Relaxed surfaces of SrS2Ba4P4Ga2Li2H2 (P21/c)

Miller indices refer to the conventional cell with roughly a = 25.9 Å, b = 8.7 Å, c = 7.4 Å, beta = 95.5°. A slab's termination, or an adsorbate's site, needn't be the most stable one. Unless it was free, the lattice is the bulk crystal's, which may come from another functional.

A (100) slab (16 Ba, 8 Ga, 8 H, 8 Li, 16 P, 8 S and 4 Sr atoms), relaxed in r2SCAN:
68
Lattice="7.4 0 0 0 8.6855 0 0 0 39.8161" pbc="T T F"
H 1.801 1.04 7.969
H 5.501 3.303 7.969
H 1.792 5.498 8.023
H 5.492 7.53 8.023
Ba 4.313 1.063 8.844
Ba 0.613 3.28 8.844
Ba 4.237 5.428 8.982
Ba 0.537 7.6 8.982
P 6.845 1.205 10.922
P 3.145 3.138 10.922
P 6.63 5.289 11.067
P 2.93 7.739 11.067
Ga 1.853 1.178 11.684
Ga 5.553 3.165 11.684
Li 1.759 5.339 11.73
Li 5.459 7.69 11.73
Li 6.811 1.01 13.404
Li 3.111 3.332 13.404
Ga 6.721 5.512 13.465
Ga 3.021 7.516 13.465
P 1.943 0.961 14.087
P 5.643 3.382 14.087
P 1.728 5.532 14.211
P 5.428 7.496 14.211
Ba 4.34 1.089 16.211
Ba 0.64 3.254 16.211
Ba 4.259 5.397 16.268
Ba 0.559 7.632 16.268
S 6.781 1.122 18.19
S 3.081 3.22 18.19
S 6.772 5.408 18.162
S 3.072 7.621 18.162
Sr 1.856 1.082 19.919
Sr 5.556 3.261 19.919
Sr 1.844 5.424 19.897
Sr 5.544 7.604 19.897
S 4.319 5.465 21.626
S 0.619 7.563 21.626
S 4.328 1.065 21.654
S 0.628 3.278 21.654
Ba 6.841 1.054 23.548
Ba 3.141 3.289 23.548
Ba 6.76 5.432 23.605
Ba 3.06 7.597 23.605
P 1.972 1.189 25.605
P 5.672 3.153 25.605
P 1.757 5.304 25.729
P 5.457 7.724 25.729
Ga 4.379 1.169 26.351
Ga 0.679 3.174 26.351
Li 4.289 5.353 26.412
Li 0.589 7.675 26.412
Li 1.941 0.996 28.086
Li 5.641 3.347 28.086
Ga 1.847 5.52 28.132
Ga 5.547 7.508 28.132
P 4.47 0.947 28.749
P 0.77 3.396 28.749
P 4.255 5.547 28.894
P 0.555 7.481 28.894
Ba 6.863 1.085 30.834
Ba 3.163 3.258 30.834
Ba 6.787 5.406 30.972
Ba 3.087 7.623 30.972
H 1.908 1.156 31.793
H 5.608 3.187 31.793
H 1.899 5.382 31.847
H 5.599 7.646 31.847

A (201) slab (32 Ba, 16 Ga, 16 H, 16 Li, 32 P, 16 S and 8 Sr atoms), relaxed in r2SCAN:
136
Lattice="8.6855 0 0 0 30.9386 0 0 0 28.1109" pbc="T T F"
Li 7.644 25.438 8.177
Ba 3.29 21.68 8.369
Ba 7.62 21.895 8.364
P 1.21 23.993 8.621
P 5.347 24.172 8.551
H 1.039 20.325 8.66
H 5.537 20.361 8.65
Ga 3.241 25.139 8.661
Ba 5.433 29.819 9.331
S 3.226 1.113 9.44
S 7.61 1.108 9.428
S 3.268 5.307 9.386
S 7.545 5.306 9.357
P 3.436 27.264 9.425
P 7.544 27.473 9.426
Ba 1.061 29.769 9.365
Sr 1.074 3.191 9.49
Sr 5.416 3.189 9.486
Ba 1.05 7.489 9.453
Ba 5.416 7.614 9.497
Li 5.383 11.187 9.456
P 7.679 9.961 9.799
P 3.156 9.803 9.895
Ga 1.105 10.919 9.889
H 5.395 17.014 9.906
H 1.13 16.928 9.982
Ga 5.657 26.156 10.034
Li 0.905 26.041 10.084
Ba 7.571 15.59 10.338
Ba 3.289 15.504 10.364
P 0.907 13.053 10.614
P 5.492 13.263 10.621
Ga 1.169 23.126 11.011
Li 5.373 23.206 10.982
Ba 1.072 19.316 11.19
Ba 5.431 19.413 11.156
Li 3.423 11.899 11.326
Ga 7.389 11.993 11.252
P 3.148 21.775 11.524
P 7.737 22.017 11.454
H 3.307 17.9 11.719
H 7.54 17.944 11.762
Li 7.666 9.166 12.235
Ga 3.181 9.088 12.281
S 1.056 3.179 12.415
S 5.467 3.164 12.432
P 0.972 25.045 12.448
P 5.524 25.284 12.355
Sr 7.598 1.042 12.472
Sr 3.263 1.059 12.485
Ba 3.284 5.424 12.535
Ba 7.595 5.526 12.5
S 1.125 29.914 12.521
S 5.402 29.889 12.515
Ba 3.254 27.574 12.56
Ba 7.638 27.659 12.562
P 5.305 7.974 12.714
P 1.184 7.773 12.794
Ga 7.518 23.945 12.943
H 3.187 15.036 12.964
H 7.664 15.116 12.981
Li 3.329 23.839 12.965
P 7.507 11.238 13.633
P 3.383 11.003 13.747
Ba 1.079 13.524 13.73
Ba 5.409 13.622 13.727
Ga 3.162 21.014 13.908
Li 7.678 21.102 13.857
Ga 5.524 9.924 14.202
Li 1.007 9.836 14.254
Ba 3.277 17.317 14.384
Ba 7.607 17.414 14.381
P 5.303 19.936 14.364
P 1.178 19.7 14.478
Li 5.356 7.099 15.146
H 1.022 15.823 15.13
H 5.499 15.902 15.147
Ga 1.167 6.993 15.168
P 7.502 23.166 15.317
P 3.38 22.964 15.396
Ba 1.048 3.28 15.549
S 3.284 1.049 15.595
S 7.561 1.025 15.59
Ba 5.432 3.365 15.551
Ba 1.091 25.413 15.611
Ba 5.402 25.515 15.576
Sr 1.088 29.897 15.639
Sr 5.422 29.88 15.626
P 7.714 5.894 15.663
S 3.219 27.774 15.678
S 7.63 27.76 15.695
P 3.162 5.655 15.756
Ga 5.504 21.851 15.83
Li 1.02 21.773 15.876
H 1.145 12.994 16.349
H 5.379 13.039 16.392
P 5.537 9.164 16.587
P 0.948 8.922 16.657
Li 5.263 19.04 16.785
Ba 7.614 11.623 16.921
Ga 1.296 18.946 16.859
Ba 3.255 11.525 16.955
Li 3.313 7.733 17.129
Ga 7.516 7.812 17.1
P 3.194 17.675 17.49
P 7.779 17.886 17.497
Ba 5.397 15.435 17.747
Ba 1.115 15.349 17.772
Li 7.781 4.898 18.027
Ga 3.028 4.782 18.077
H 7.556 14.011 18.129
H 3.29 13.924 18.204
Ga 7.58 20.02 18.222
P 5.53 21.136 18.216
P 1.007 20.978 18.312
Ba 3.27 23.325 18.614
Sr 3.269 27.75 18.624
Sr 7.611 27.748 18.621
Ba 7.625 1.17 18.746
P 1.142 3.466 18.685
P 5.25 3.675 18.686
Li 3.302 19.751 18.655
Ba 7.635 23.449 18.657
S 5.417 25.631 18.725
S 1.076 29.83 18.683
S 5.459 29.826 18.671
Ba 3.252 1.12 18.78
S 1.141 25.633 18.754
Ga 5.444 5.8 19.45
P 7.475 6.945 19.49
H 3.148 10.578 19.461
H 7.647 10.614 19.451
P 3.339 6.766 19.56
Ba 1.065 9.044 19.747
Ba 5.395 9.259 19.742
Li 1.042 5.5 19.934
